Relaxed structures from a DFT study of Hf(HBr)NBr3 adsorbed on Hf/N-terminated HfN(100)

They can include metastable forms and reference structures, such as a clean host or a free molecule. Learned potentials proposed many of the starting structures, and made any amorphous part.

A slab (Br4HHf41N41), relaxed in rev-vdW-DF2 with the first 40 atoms held:
87
Lattice="10.1277 0 0 0 10.1277 0 0 0 25" pbc="T T F"
N 0.01 0 6
Hf 5.074 0 6
N 3.048 1.013 6
Hf 8.112 1.013 6
Hf 1.023 2.026 6
N 6.087 2.026 6
Hf 4.061 3.038 6
N 9.125 3.038 6
N 2.035 4.051 6
Hf 7.099 4.051 6
Hf 0.01 5.064 6
N 5.074 5.064 6
Hf 3.048 6.077 6
N 8.112 6.077 6
N 1.023 7.089 6
Hf 6.087 7.089 6
N 4.061 8.102 6
Hf 9.125 8.102 6
Hf 2.035 9.115 6
N 7.099 9.115 6
Hf 0.01 0 8.265
N 5.074 0 8.265
Hf 3.048 1.013 8.265
N 8.112 1.013 8.265
N 1.023 2.026 8.265
Hf 6.087 2.026 8.265
N 4.061 3.038 8.265
Hf 9.125 3.038 8.265
Hf 2.035 4.051 8.265
N 7.099 4.051 8.265
N 0.01 5.064 8.265
Hf 5.074 5.064 8.265
N 3.048 6.077 8.265
Hf 8.112 6.077 8.265
Hf 1.023 7.089 8.265
N 6.087 7.089 8.265
Hf 4.061 8.102 8.265
N 9.125 8.102 8.265
N 2.035 9.115 8.265
Hf 7.099 9.115 8.265
Hf 8.075 1 10.521
Hf 1.037 2.009 10.516
Hf 4.071 3.004 10.52
Hf 7.084 4.036 10.516
Hf 0.011 5.064 10.508
Hf 3.065 6.097 10.507
Hf 6.062 7.13 10.522
Hf 9.11 8.114 10.515
Hf 2.082 9.114 10.523
N 3.047 1.008 10.561
N 6.081 2.018 10.575
N 9.125 3.03 10.558
N 2.043 4.053 10.566
N 5.073 5.064 10.566
N 8.1 6.077 10.563
N 1.024 7.094 10.564
N 4.063 8.104 10.59
N 7.096 9.115 10.559
N 0.014 10.126 10.569
Hf 5.07 10.122 10.656
Hf 0.008 0.002 12.701
Hf 9.13 3.042 12.699
Hf 2.024 4.053 12.698
Hf 5.081 5.045 12.703
Hf 8.115 6.062 12.698
Hf 0.996 7.078 12.698
Hf 2.997 1.05 12.814
N 8.128 1.022 12.791
N 0.99 2.034 12.787
Hf 6.124 2.093 12.824
N 4.049 3.052 12.788
N 7.112 4.082 12.799
N 0.011 5.06 12.846
N 3.032 6.043 12.796
N 6.096 7.059 12.768
N 9.154 8.087 12.785
N 2.006 9.101 12.768
Hf 7.162 9.098 12.814
N 5.081 0.008 12.982
Hf 4.02 8.016 13.07
N 4.142 8.265 15.027
Hf 4.985 9.95 15.175
Br 2.703 1.217 15.542
Br 7.471 8.967 15.542
Br 6.271 2.406 15.568
Br 4.91 9.802 18.145
H 5.541 0.952 18.357

A slab (Br4HHf41N41), relaxed in rev-vdW-DF2 with the first 40 atoms held:
87
Lattice="10.1277 0 0 0 10.1277 0 0 0 25" pbc="T T F"
N 0.01 0 6
Hf 5.074 0 6
N 3.048 1.013 6
Hf 8.112 1.013 6
Hf 1.023 2.026 6
N 6.087 2.026 6
Hf 4.061 3.038 6
N 9.125 3.038 6
N 2.035 4.051 6
Hf 7.099 4.051 6
Hf 0.01 5.064 6
N 5.074 5.064 6
Hf 3.048 6.077 6
N 8.112 6.077 6
N 1.023 7.089 6
Hf 6.087 7.089 6
N 4.061 8.102 6
Hf 9.125 8.102 6
Hf 2.035 9.115 6
N 7.099 9.115 6
Hf 0.01 0 8.265
N 5.074 0 8.265
Hf 3.048 1.013 8.265
N 8.112 1.013 8.265
N 1.023 2.026 8.265
Hf 6.087 2.026 8.265
N 4.061 3.038 8.265
Hf 9.125 3.038 8.265
Hf 2.035 4.051 8.265
N 7.099 4.051 8.265
N 0.01 5.064 8.265
Hf 5.074 5.064 8.265
N 3.048 6.077 8.265
Hf 8.112 6.077 8.265
Hf 1.023 7.089 8.265
N 6.087 7.089 8.265
Hf 4.061 8.102 8.265
N 9.125 8.102 8.265
N 2.035 9.115 8.265
Hf 7.099 9.115 8.265
Hf 8.136 0.972 10.522
Hf 1.009 2.004 10.505
Hf 4.061 3.04 10.511
Hf 7.11 4.062 10.521
Hf 0.002 5.098 10.528
Hf 3.034 6.091 10.515
Hf 6.121 7.101 10.527
Hf 1.988 9.114 10.522
Hf 5.088 10.119 10.517
N 0.009 -0.001 10.582
N 3.047 1.007 10.566
N 6.099 2.023 10.564
N 9.126 3.038 10.563
N 2.028 4.048 10.564
N 5.072 5.073 10.553
N 8.118 6.082 10.564
N 1.027 7.093 10.561
N 4.056 8.105 10.567
Hf 9.132 8.109 10.631
N 7.101 9.115 10.561
Hf 3.07 1.024 12.701
Hf 6.082 2.037 12.699
Hf 9.122 3.05 12.698
Hf 2.044 4.052 12.7
Hf 5.071 5.059 12.697
Hf 4.063 8.1 12.7
N 5.055 0.009 12.791
N 8.101 1.04 12.775
N 1.041 2.059 12.78
N 4.06 3.042 12.846
N 7.092 4.027 12.811
N 0.016 5.048 12.812
Hf 8.084 6.033 12.777
N 3.074 6.071 12.781
Hf 1.054 7.061 12.815
N 6.067 7.078 12.8
N 2.066 9.127 12.765
Hf 7.062 9.122 12.802
Hf 0.047 0.074 13.057
N 9.117 8.087 13.062
N 10.125 10.088 15.027
Hf 9.362 8.437 15.438
Br 1.386 6.851 15.521
Br 7.496 5.709 15.647
Br 6.679 9.136 15.561
H 6.858 7.096 15.779
Br 9.219 8.303 17.989
